Relaxed structures: P-3m1 SrMg2As2(0001) on F-43m AlSb(111)A

4 cells of SrMg2As2(0001) on 4 of AlSb(111)A, with [1-210] along [10-1]; the film is strained by −1.0% and −1.0% in the plane and +0.6% along its normal. The learned potential PET-MAD placed the film on the substrate, for up to three pairs of terminations. DFT then relaxed up to 6 Å on each side of the interface, with the rest of the substrate held and the rest of the film rigid, and the same atoms of each slab alone.

The interface (28 Al, 24 As, 24 Mg, 28 Sb and 12 Sr atoms), relaxed in r2SCAN+rVV10:
116
Lattice="8.7189 0 0 -4.3594 7.5508 0 0 0 60.48" pbc="T T F"
Al 0.002 5.039 7.605
Sb 4.36 2.517 8.341
Sb 0.002 2.628 8.716
Sb -2.088 6.24 8.718
Sb 2.092 6.245 8.715
Al 0.003 0.008 9.273
Al 4.361 0.185 9.596
Al 2.34 3.688 9.591
Al 6.38 3.685 9.591
Sb 0.001 0 12.048
Sb 4.36 0.008 12.245
Sb 2.188 3.77 12.241
Sb 6.532 3.77 12.241
Al 2.18 1.258 13.067
Al 6.539 1.258 13.067
Al 0 5.034 13.067
Al 4.359 5.034 13.067
Sb 2.18 1.258 15.737
Sb 6.539 1.258 15.737
Sb 0 5.034 15.737
Sb 4.359 5.034 15.737
Al 0 2.517 16.627
Al 4.359 2.517 16.627
Al -2.18 6.292 16.627
Al 2.18 6.292 16.627
Sb 0 2.517 19.297
Sb 4.359 2.517 19.297
Sb -2.18 6.292 19.297
Sb 2.18 6.292 19.297
Al 0 0 20.186
Al 4.359 0 20.186
Al -2.18 3.775 20.186
Al 2.18 3.775 20.186
Sb 0 0 22.856
Sb 4.359 0 22.856
Sb -2.18 3.775 22.856
Sb 2.18 3.775 22.856
Al 2.18 1.258 23.746
Al 6.539 1.258 23.746
Al 0 5.034 23.746
Al 4.359 5.034 23.746
Sb 2.166 1.25 26.411
Sb 6.554 1.25 26.411
Sb -0.003 5.036 26.42
Sb 4.36 5.047 26.41
Al 4.359 2.515 27.221
Al 0.001 2.528 27.312
Al -2.176 6.289 27.319
Al 2.172 6.286 27.309
Sb 0.006 2.282 29.943
Sb 4.366 2.499 29.893
Sb 2.362 6.374 29.941
Sb -2.406 6.407 29.951
Al -2.055 3.842 30.69
Al 2.061 3.826 30.694
Al -0.011 7.391 30.69
Mg 0.001 2.305 32.691
Mg 4.364 2.51 32.7
Mg -2.356 6.39 32.696
Mg 2.365 6.394 32.686
As -2.154 3.784 33.348
As 2.159 3.785 33.342
As 0.003 7.518 33.347
As -4.356 7.547 33.832
Sr 0.003 5.029 35.349
Sr 2.198 1.262 35.446
Sr 6.527 1.262 35.447
Sr 4.362 5.011 35.445
As 0.002 2.526 37.377
As 4.362 2.512 37.38
As -2.166 6.281 37.377
As 2.17 6.281 37.377
Mg -2.178 3.771 38.188
Mg 2.181 3.771 38.188
Mg 0.001 7.547 38.188
Mg 4.361 7.547 38.188
Mg 0.001 2.513 40.089
Mg 4.361 2.513 40.089
Mg -2.178 6.288 40.089
Mg 2.181 6.288 40.089
As 2.181 3.771 40.902
As 6.541 3.771 40.902
As -4.358 7.547 40.902
As 0.002 7.547 40.902
Sr 2.181 1.254 42.855
Sr 6.541 1.254 42.855
Sr 0.001 5.03 42.855
Sr 4.361 5.03 42.855
As 0.002 2.513 44.807
As 4.361 2.513 44.807
As -2.178 6.288 44.807
As 2.181 6.288 44.807
Mg -2.178 3.771 45.62
Mg 2.181 3.771 45.62
Mg 0.001 7.547 45.62
Mg 4.361 7.547 45.62
Mg 0.001 2.513 47.522
Mg 4.361 2.513 47.522
Mg -2.178 6.288 47.522
Mg 2.181 6.288 47.522
As 2.181 3.771 48.334
As 6.541 3.771 48.334
As -4.358 7.547 48.334
As 0.002 7.547 48.334
Sr 2.178 1.257 50.266
Sr 6.538 1.257 50.266
Sr -0.002 5.033 50.266
Sr 4.358 5.033 50.266
As -0.002 2.511 52.286
As 4.358 2.511 52.286
As -2.181 6.287 52.286
As 2.178 6.287 52.286
Mg 2.176 3.769 52.895
Mg 6.536 3.769 52.895
Mg -0.003 7.545 52.895
Mg 4.356 7.545 52.895

The strained slab of P-3m1 SrMg2As2(0001) alone (24 As, 24 Mg and 12 Sr atoms), relaxed in r2SCAN+rVV10:
60
Lattice="8.7189 0 0 -4.3594 7.5508 0 0 0 33.6" pbc="T T F"
Mg 0.003 2.516 6.76
Mg 4.363 2.513 6.761
Mg -2.177 6.29 6.762
Mg 2.182 6.29 6.759
As -2.176 3.772 7.375
As 2.185 3.772 7.374
As -4.354 7.546 7.37
As 0.003 7.546 7.375
Sr 2.185 1.253 9.389
Sr 6.545 1.252 9.388
Sr 0.006 5.028 9.389
Sr 4.365 5.027 9.389
As 0.008 2.51 11.319
As 4.366 2.509 11.319
As -2.172 6.284 11.319
As 2.188 6.284 11.318
Mg -2.172 3.768 12.134
Mg 2.188 3.768 12.134
Mg -4.351 7.543 12.134
Mg 0.008 7.543 12.134
Mg 0.008 2.51 14.036
Mg 4.367 2.51 14.036
Mg -2.172 6.285 14.036
Mg 2.188 6.285 14.036
As -2.172 3.768 14.848
As 2.188 3.768 14.848
As -4.351 7.544 14.848
As 0.008 7.544 14.848
Sr 2.188 1.251 16.801
Sr 6.547 1.251 16.801
Sr 0.008 5.027 16.801
Sr 4.367 5.027 16.801
As 0.008 2.51 18.754
As 4.368 2.51 18.754
As -2.172 6.285 18.754
As 2.188 6.285 18.754
Mg -2.172 3.768 19.567
Mg 2.188 3.768 19.567
Mg -4.351 7.543 19.567
Mg 0.008 7.543 19.567
Mg 0.008 2.51 21.468
Mg 4.367 2.51 21.468
Mg -2.172 6.285 21.468
Mg 2.188 6.285 21.468
As -2.172 3.768 22.281
As 2.188 3.768 22.281
As -4.351 7.544 22.281
As 0.008 7.544 22.281
Sr 2.185 1.254 24.212
Sr 6.544 1.254 24.212
Sr 0.005 5.029 24.212
Sr 4.365 5.029 24.212
As 0.005 2.508 26.232
As 4.364 2.508 26.232
As -2.175 6.284 26.232
As 2.185 6.284 26.232
Mg 2.183 3.766 26.841
Mg 6.542 3.766 26.841
Mg 0.003 7.542 26.841
Mg 4.363 7.542 26.841

The interface (28 Al, 24 As, 24 Mg, 28 Sb and 12 Sr atoms), relaxed in r2SCAN+rVV10:
116
Lattice="8.7189 0 0 -4.3594 7.5508 0 0 0 60.48" pbc="T T F"
Sb 4.359 2.458 7.237
Sb -2.126 6.327 7.242
Sb 2.126 6.329 7.245
Al 4.357 0.007 8.405
Al 2.756 4.11 8.476
Al 5.966 4.109 8.478
Al 4.362 6.901 8.478
Sb 0.003 0.021 11.067
Sb 4.361 0.006 11.084
Sb -2.167 3.775 11.068
Sb 2.175 3.778 11.068
Al 2.193 1.262 11.955
Al 6.529 1.259 11.954
Al 4.364 5.043 11.964
Al 0.002 5.053 11.954
Sb 2.18 1.258 14.633
Sb 6.539 1.258 14.633
Sb 0 5.034 14.633
Sb 4.359 5.034 14.633
Al 0 2.517 15.523
Al 4.359 2.517 15.523
Al -2.18 6.292 15.523
Al 2.18 6.292 15.523
Sb 0 2.517 18.193
Sb 4.359 2.517 18.193
Sb -2.18 6.292 18.193
Sb 2.18 6.292 18.193
Al 0 0 19.083
Al 4.359 0 19.083
Al -2.18 3.775 19.083
Al 2.18 3.775 19.083
Sb 0 0 21.752
Sb 4.359 0 21.752
Sb -2.18 3.775 21.752
Sb 2.18 3.775 21.752
Al 2.18 1.258 22.642
Al 6.539 1.258 22.642
Al 0 5.034 22.642
Al 4.359 5.034 22.642
Sb 2.18 1.258 25.312
Sb 6.539 1.258 25.312
Sb 0 5.034 25.312
Sb 4.359 5.034 25.312
Al 4.358 2.509 26.146
Al -2.174 6.297 26.147
Al 2.172 6.297 26.141
Al -0.002 2.518 26.339
Sb 4.36 2.377 28.779
Sb -2.059 6.36 28.779
Sb 2.056 6.362 28.77
Sb -0.007 2.52 29.217
Al 2.34 3.871 29.657
Al 6.364 3.875 29.663
Al 4.355 7.363 29.658
Al 4.359 -0.001 30.145
Sb 4.351 5.037 31.419
Mg 4.357 0 32.874
Mg 0.003 0.126 33.099
Mg -2.069 3.71 33.101
Mg 2.071 3.707 33.099
As 6.522 1.246 33.843
As 0.001 5.053 33.842
As 2.199 1.246 33.853
As 4.363 5.03 34.028
Sr 4.357 2.434 35.823
Sr -0.001 2.516 35.838
Sr -2.11 6.333 35.822
Sr 2.107 6.333 35.819
As 4.357 0 37.795
As 2.185 3.78 37.766
As 6.529 3.78 37.765
As 4.357 7.542 37.766
Mg 2.176 1.259 38.588
Mg 6.536 1.259 38.588
Mg -0.004 5.034 38.588
Mg 4.356 5.034 38.588
Mg 4.356 0.001 40.489
Mg 8.715 0.001 40.489
Mg 2.176 3.776 40.489
Mg 6.535 3.776 40.489
As 2.176 1.259 41.302
As 6.536 1.259 41.302
As -0.004 5.035 41.302
As 4.356 5.035 41.302
Sr -0.004 2.518 43.254
Sr 4.356 2.518 43.254
Sr -2.183 6.293 43.254
Sr 2.176 6.293 43.254
As 4.356 0.001 45.207
As 8.715 0.001 45.207
As 2.176 3.776 45.207
As 6.536 3.776 45.207
Mg 2.176 1.259 46.02
Mg 6.536 1.259 46.02
Mg -0.004 5.034 46.02
Mg 4.356 5.034 46.02
Mg 4.356 0.001 47.922
Mg 8.715 0.001 47.922
Mg 2.176 3.776 47.922
Mg 6.535 3.776 47.922
As 2.176 1.259 48.734
As 6.536 1.259 48.734
As -0.004 5.035 48.734
As 4.356 5.035 48.734
Sr -0.006 2.52 50.666
Sr 4.353 2.52 50.666
Sr -2.186 6.296 50.666
Sr 2.173 6.296 50.666
As 2.173 3.775 52.686
As 6.532 3.775 52.686
As -0.007 7.55 52.686
As 4.353 7.55 52.686
Mg 2.171 1.257 53.295
Mg 6.531 1.257 53.295
Mg -0.009 5.033 53.295
Mg 4.351 5.033 53.295
